Relaxed crystal structures

LiCrPO4 (P21/m), relaxed in r2SCAN+U+rVV10:
{"group": "P2_1/m", "cell": {"a": 4.812, "b": 6.073, "c": 5.27, "beta": 110.26}, "sites": [["Li", "2e", 0.2978, 0.25, 0.6342], ["Cr", "2a", 0, 0, 0], ["P", "2e", 0.6327, 0.25, 0.3303], ["O", "2e", 0.2837, 0.25, 0.201], ["O", "2e", 0.7018, 0.25, 0.636], ["O", "4f", 0.2442, 0.5428, 0.7594]]}

Cr2P2O7 (C2/m), relaxed in r2SCAN+U+rVV10:
{"group": "C2/m", "cell": {"a": 6.98, "b": 8.428, "c": 4.537, "beta": 107.82}, "sites": [["Cr", "4h", 0, 0.3106, 0.5], ["P", "4i", 0.2008, 0, 0.9094], ["O", "2a", 0, 0, 0], ["O", "4i", 0.3698, 0, 0.2204], ["O", "8j", 0.2052, 0.1498, 0.7283]]}

NaCrPO4 (P21/m), relaxed in r2SCAN+U+rVV10:
{"group": "P2_1/m", "cell": {"a": 4.803, "b": 6.805, "c": 5.31, "beta": 114.08}, "sites": [["Na", "2e", 0.2632, 0.25, 0.6452], ["Cr", "2a", 0, 0, 0], ["P", "2e", 0.6363, 0.25, 0.3072], ["O", "2e", 0.2778, 0.25, 0.1466], ["O", "2e", 0.7192, 0.25, 0.6177], ["O", "4f", 0.234, 0.5666, 0.7728]]}

LiCrPO4 (Fdd2), relaxed in r2SCAN+U+rVV10:
{"group": "Fdd2", "cell": {"a": 5.623, "b": 11.094, "c": 9.303}, "sites": [["P", "8a", 0, 0, 0], ["Cr", "8a", 0, 0, 0.3524], ["Li", "8a", 0, 0, 0.6971], ["O", "16b", 0.1501, -0.0785, 0.1017], ["O", "16b", 0.1647, 0.0734, -0.1002]]}

KCrPO4 (Fdd2), relaxed in r2SCAN+U+rVV10:
{"group": "Fdd2", "cell": {"a": 5.822, "b": 12.143, "c": 9.859}, "sites": [["P", "8a", 0, 0, 0], ["Cr", "8a", 0, 0, 0.3359], ["K", "8a", 0, 0, 0.6669], ["O", "16b", 0.1025, -0.0904, 0.0933], ["O", "16b", 0.1895, 0.0485, -0.0911]]}

MgCrSi2O6 (C2/c), relaxed in r2SCAN+U+rVV10:
{"group": "C2/c", "cell": {"a": 9.568, "b": 8.857, "c": 5.102, "beta": 105.32}, "sites": [["Mg", "4e", 0, 0.0943, 0.25], ["Cr", "4e", 0, 0.7231, 0.25], ["Si", "8f", 0.2038, 0.4104, 0.2686], ["O", "8f", 0.1213, 0.0877, 0.6418], ["O", "8f", 0.124, 0.2592, 0.136], ["O", "8f", 0.1468, 0.4539, 0.5394]]}

MnCrSi2O6 (C2/c), relaxed in r2SCAN+U+rVV10:
{"group": "C2/c", "cell": {"a": 9.934, "b": 9.1, "c": 5.358, "beta": 109.91}, "sites": [["Mn", "4e", 0, 0.0993, 0.25], ["Cr", "4e", 0, 0.7335, 0.25], ["Si", "8f", 0.2034, 0.4127, 0.2189], ["O", "8f", 0.1239, 0.0912, 0.6655], ["O", "8f", 0.125, 0.2568, 0.1358], ["O", "8f", 0.1457, 0.494, 0.4375]]}

NaCrPO4 (C2/c), relaxed in r2SCAN+U+rVV10:
{"group": "C2/c", "cell": {"a": 5.547, "b": 8.383, "c": 6.981, "beta": 98.61}, "sites": [["Na", "4e", 0, 0.3103, 0.25], ["Cr", "4a", 0, 0, 0], ["P", "4e", 0, 0.6635, 0.25], ["O", "8f", 0.2726, 0.0536, 0.219], ["O", "8f", 0.0162, 0.7672, 0.072]]}

KCrPO4 (C2/c), relaxed in PBEsol:
{"group": "C2/c", "cell": {"a": 6.075, "b": 8.598, "c": 7.771, "beta": 107.45}, "sites": [["K", "4e", 0, 0.3081, 0.25], ["Cr", "4a", 0, 0, 0], ["P", "4e", 0, 0.6836, 0.25], ["O", "8f", 0.2867, 0.076, 0.1801], ["O", "8f", 0.0422, 0.7864, 0.0995]]}

SrCrSiO4 (C2/c), relaxed in r2SCAN:
{"group": "C2/c", "cell": {"a": 5.967, "b": 8.795, "c": 7.38, "beta": 103.31}, "sites": [["Sr", "4e", 0, 0.3123, 0.25], ["Cr", "4a", 0, 0, 0], ["Si", "4e", 0, 0.677, 0.25], ["O", "8f", 0.2772, 0.0649, 0.1897], ["O", "8f", 0.0494, 0.7834, 0.0831]]}

CaCrSiO4 (C2/c), relaxed in r2SCAN:
{"group": "C2/c", "cell": {"a": 5.821, "b": 8.583, "c": 7.072, "beta": 101.56}, "sites": [["Ca", "4e", 0, 0.3114, 0.25], ["Cr", "4a", 0, 0, 0], ["Si", "4e", 0, 0.6651, 0.25], ["O", "8f", 0.2738, 0.0484, 0.2092], ["O", "8f", 0.0302, 0.773, 0.0681]]}

SrCrSiO4 (C2/c), relaxed in r2SCAN+U:
{"group": "C2/c", "cell": {"a": 5.929, "b": 8.813, "c": 7.378, "beta": 102.78}, "sites": [["Sr", "4e", 0, 0.3123, 0.25], ["Cr", "4a", 0, 0, 0], ["Si", "4e", 0, 0.676, 0.25], ["O", "8f", 0.2755, 0.0643, 0.1938], ["O", "8f", 0.0463, 0.7824, 0.0818]]}

NaCrPO4 (I-4), relaxed in r2SCAN+U+rVV10:
{"group": "I-4", "cell": {"a": 5.463, "c": 6.25}, "sites": [["P", "2a", 0, 0, 0], ["Cr", "2c", 0, 0.5, 0.25], ["Na", "2d", 0, 0.5, 0.75], ["O", "8g", 0.1442, 0.1832, 0.1397]]}

NaCrPO4 (P-1), relaxed in r2SCAN+U+rVV10:
{"group": "P-1", "cell": {"a": 5.516, "b": 5.7, "c": 6.325, "alpha": 100.74, "beta": 104.53, "gamma": 114.86}, "sites": [["Na", "2i", 0.0486, 0.4498, 0.2376], ["Cr", "2i", 0.2641, 0.1301, 0.7381], ["P", "2i", 0.3737, 0.1087, 0.2434], ["O", "2i", 0.1796, 0.086, 0.3919], ["O", "2i", 0.2757, 0.2272, 0.0605], ["O", "2i", 0.3103, 0.7094, 0.6082], ["O", "2i", 0.3242, 0.8163, 0.1348]]}
